Relaxed point defects in CaTlBr3 (Cmcm)

Each is one defect in a periodic cell, named by the atoms that it adds and removes. Nearby atoms may have rearranged, and its site needn't be the most stable one. Unless it was free, the lattice is the bulk crystal's, which may come from another functional.

One interstitial H atom (Br30Ca10HTl10, charge +1), loosely relaxed in r2SCAN+rVV10:
51
Lattice="0 0 10.8157 -10.5672 -6.941 0 10.5672 -6.941 0" pbc="T T T"
Br -2.102 -11.939 0.531
Br -4.211 -5.052 0.478
Br 0.023 -5.062 0.484
Br 2.124 -11.972 0.609
Br 4.243 -5.043 0.612
Tl 4.232 -10.386 2.701
Tl -0.015 -10.25 2.704
Tl -4.193 -10.243 2.703
Br -6.38 -7.851 2.702
Br 2.178 -7.865 2.699
Br 6.756 -7.876 2.708
Br -2.103 -7.71 2.7
H 8.528 -7.734 2.704
Tl -2.103 -3.916 2.695
Tl 2.148 -3.459 2.699
Br -0.347 -0.893 2.704
Br 2.125 -11.972 4.794
Br 4.245 -5.039 4.797
Br -2.102 -11.938 4.877
Br 0.023 -5.059 4.914
Br -4.211 -5.05 4.919
Ca 2.151 -6.955 5.405
Ca -6.351 -6.942 5.412
Ca 0.006 -13.802 5.504
Ca -2.098 -6.985 5.456
Ca 6.373 -6.881 5.467
Br -4.247 -8.855 5.929
Br 0.04 -8.86 5.935
Br 4.308 -8.832 5.866
Br 2.063 -1.881 5.871
Br -2.082 -1.834 6.01
Br 0.069 -12.755 8.11
Tl -2.129 -10.379 8.109
Tl 2.22 -10.359 8.107
Br 2.172 -6.05 8.107
Br -6.371 -6.022 8.11
Br -2.101 -6.009 8.107
Br 6.305 -5.894 8.115
Tl 0.026 -3.562 8.109
Tl -4.212 -3.539 8.112
Tl 4.166 -3.467 8.106
Br -2.082 -1.839 10.217
Br -4.25 -8.857 10.288
Br 0.04 -8.864 10.28
Br 2.063 -1.883 10.348
Br 4.309 -8.833 10.352
Ca 0.006 -13.802 10.716
Ca -2.099 -6.99 10.758
Ca 2.151 -6.958 10.808
Ca -6.352 -6.944 10.808
Ca 6.373 -6.884 10.762

One interstitial H atom (Br30Ca10HTl10, charge -1), loosely relaxed in r2SCAN+rVV10:
51
Lattice="0 0 10.8157 -10.5672 -6.941 0 10.5672 -6.941 0" pbc="T T T"
Br -2.173 -11.967 0.4
Br -4.18 -5.026 0.396
Br 2.109 -11.97 0.484
Br -0.079 -4.945 0.451
Br 4.301 -4.949 0.455
Ca 2.109 -6.848 0.58
Tl -0.171 -10.69 2.67
Tl 4.38 -10.702 2.67
Tl -4.272 -10.198 2.673
Br 6.237 -7.854 2.689
Br -2.025 -7.841 2.685
Br -6.276 -7.675 2.673
H 2.106 -5.849 2.73
Tl 2.11 -3.593 2.697
Tl -2.078 -3.267 2.674
Br -0.075 -0.74 2.675
Br 2.112 -8.701 2.755
Br 2.106 -11.97 4.869
Ca 2.105 -6.827 4.948
Br 4.33 -4.951 4.906
Br -0.113 -4.946 4.907
Br -2.173 -11.966 4.955
Br -4.186 -5.024 4.959
Ca 0.003 -13.866 5.43
Ca -2.112 -6.956 5.397
Ca 6.328 -6.96 5.398
Ca -6.357 -6.927 5.43
Br -4.247 -8.819 5.939
Br 0.018 -8.778 5.896
Br 4.193 -8.774 5.898
Br -2.106 -1.878 5.942
Br 2.108 -1.876 5.976
Br 2.106 -6.154 8.044
Br 0.042 -12.831 8.083
Tl -2.106 -10.441 8.08
Tl 2.105 -10.142 8.114
Br 6.39 -6.053 8.096
Br -2.173 -6.046 8.094
Br -6.399 -5.885 8.081
Tl 0.079 -3.723 8.081
Tl 4.138 -3.73 8.08
Tl -4.248 -3.492 8.088
Br -4.234 -8.821 10.238
Br -2.114 -1.878 10.24
Br 2.109 -1.871 10.188
Br 0.051 -8.761 10.339
Br 4.167 -8.761 10.337
Ca 0.001 -13.869 10.735
Ca -6.351 -6.933 10.73
Ca -2.098 -6.95 10.79
Ca 6.319 -6.954 10.796

One interstitial H atom (Br30Ca10HTl10, charge -3), loosely relaxed in r2SCAN+rVV10:
51
Lattice="0 0 10.8157 -10.5672 -6.941 0 10.5672 -6.941 0" pbc="T T T"
Ca -6.386 -6.918 0.027
Ca 6.386 -6.939 0.028
Ca 2.155 -6.862 0.118
Ca -2.153 -6.834 0.135
Br -4.308 -4.971 0.387
Br 4.305 -4.999 0.378
Br -2.324 -11.747 0.495
Br 2.314 -11.734 0.478
Br 0.015 -5 0.537
Br 0.016 -13.802 2.301
Br 6.406 -7.7 2.733
Br -6.381 -7.628 2.735
Tl -0.011 -10.577 2.791
Tl 4.603 -10.372 2.808
Tl -4.651 -10.342 2.779
Br -2.191 -7.932 2.769
Br 2.195 -7.939 2.763
Tl -1.664 -3.281 2.825
Tl 1.686 -3.226 2.803
Br -2.04 -12.131 4.982
Br 2.039 -12.124 4.981
Br 0.009 -5.222 4.965
Ca -0.008 -0.528 4.955
Br -4.315 -5.164 5.112
Br 4.307 -5.174 5.086
Ca -6.409 -7.037 5.481
Ca -2.147 -7.012 5.471
Ca 2.145 -7.027 5.469
Ca 6.405 -7.041 5.471
Br -2.25 -2.185 5.889
Br 2.248 -2.184 5.874
Br -4.263 -8.919 5.95
Br -0.006 -8.899 6.007
Br 4.26 -8.921 5.965
Br -10.544 -6.945 7.696
Br -6.473 -6.143 8.142
Br 6.493 -6.139 8.138
Tl 4.333 -3.65 8.145
Br -2.092 -6.033 8.178
Br 2.099 -6.038 8.169
Tl -4.322 -3.638 8.164
Tl 0.009 -3.312 8.227
Tl 1.882 -10.592 8.257
Tl -1.909 -10.548 8.289
H -0.021 -11.453 9.091
Br 4.256 -8.751 10.3
Br -4.258 -8.736 10.324
Ca -0.005 -13.34 10.382
Br -0.009 -8.684 10.396
Br -2.007 -1.785 10.379
Br 2.029 -1.779 10.374

One interstitial H atom (Br30Ca10HTl10, charge -2, atomic moments summing to 0.3 μB), loosely relaxed in r2SCAN+rVV10:
51
Lattice="0 0 10.8157 -10.5672 -6.941 0 10.5672 -6.941 0" pbc="T T T"
Br -2.198 -11.952 0.339
Br -0.062 -5.083 0.28
Br 4.299 -5.091 0.28
Br -4.151 -4.995 0.347
Br 2.108 -11.877 0.438
Ca 2.113 -6.915 0.633
Tl -0.327 -10.68 2.683
Tl 4.519 -10.692 2.685
Tl -4.966 -10.212 2.658
Br -2.174 -7.871 2.682
Br 6.386 -7.895 2.682
Br -6.325 -7.266 2.689
H 2.113 -5.729 2.72
Tl 2.118 -3.493 2.675
Tl -1.374 -3.28 2.662
Br -0.035 -0.323 2.687
Br 2.099 -8.768 2.765
Ca 2.109 -6.886 4.915
Br -2.196 -11.947 5.035
Br 2.1 -11.878 4.951
Br -0.125 -5.086 5.044
Br 4.341 -5.084 5.041
Br -4.17 -5.001 5.034
Ca -2.184 -7.03 5.381
Ca 6.388 -7.04 5.376
Ca 0.025 -13.798 5.473
Ca -6.386 -6.851 5.474
Br -0.032 -8.822 5.878
Br 4.235 -8.826 5.875
Br -1.999 -1.892 5.948
Br 2.106 -1.862 5.941
Br -4.362 -8.826 5.953
Br 2.108 -6.285 8.002
Br 0.076 -12.754 8.096
Tl -2.168 -10.464 8.087
Tl 2.104 -10.052 8.101
Br 6.415 -6.159 8.09
Br -2.198 -6.134 8.091
Br -6.43 -5.809 8.097
Tl 0.102 -3.817 8.065
Tl 4.128 -3.831 8.061
Tl -4.191 -3.515 8.094
Br -4.343 -8.82 10.233
Br -1.995 -1.884 10.228
Br 2.119 -1.848 10.225
Br 0.014 -8.801 10.353
Br 4.198 -8.809 10.353
Ca 0.033 -13.798 10.717
Ca -6.371 -6.848 10.719
Ca -2.157 -7.015 10.8
Ca 6.379 -7.037 10.802

One interstitial H atom (Br30Ca10HTl10, atomic moments summing to 0.6 μB), relaxed in r2SCAN+rVV10:
51
Lattice="0 0 10.8157 -10.5672 -6.941 0 10.5672 -6.941 0" pbc="T T T"
Ca 2.11 -6.906 0.008
Br -2.117 -11.98 0.516
Br 2.107 -11.978 0.507
Br -4.235 -5.04 0.516
Br -0.037 -5.016 0.491
Br 4.254 -5.015 0.491
Tl -0.041 -10.417 2.68
Tl 4.254 -10.417 2.68
Tl -4.242 -10.3 2.686
Br 2.108 -8.012 2.693
Br -2.094 -7.86 2.688
Br 6.311 -7.861 2.689
Br -6.353 -7.84 2.681
H 2.106 -5.636 2.713
Tl 2.107 -3.455 2.697
Tl -2.11 -3.36 2.688
Br 0.001 -0.899 2.681
Br -2.12 -11.979 4.852
Br 2.106 -11.975 4.854
Br -4.232 -5.038 4.854
Br -0.038 -5.018 4.898
Br 4.253 -5.018 4.897
Ca -6.353 -6.941 5.389
Ca -2.127 -6.947 5.392
Ca 2.109 -6.908 5.372
Ca 6.343 -6.945 5.394
Ca -0.002 -0.001 5.388
Br -4.237 -8.841 5.922
Br 0.004 -8.827 5.923
Br 4.212 -8.827 5.925
Br -2.117 -1.902 5.923
Br 2.107 -1.901 5.941
Br -0.005 -12.952 8.089
Tl -2.113 -10.484 8.09
Tl 2.107 -10.458 8.101
Br -6.349 -6.01 8.09
Br -2.144 -6.031 8.095
Br 2.107 -6.029 8.094
Br 6.359 -6.032 8.097
Tl -0.013 -3.555 8.093
Tl 4.229 -3.559 8.089
Tl -4.241 -3.542 8.094
Br 2.109 -1.905 10.239
Br -4.232 -8.844 10.264
Br 0.003 -8.828 10.269
Br 4.215 -8.83 10.27
Br -2.119 -1.905 10.267
Ca -6.351 -6.946 10.787
Ca -2.125 -6.945 10.798
Ca 6.342 -6.944 10.801
Ca -0.001 -0.006 10.787
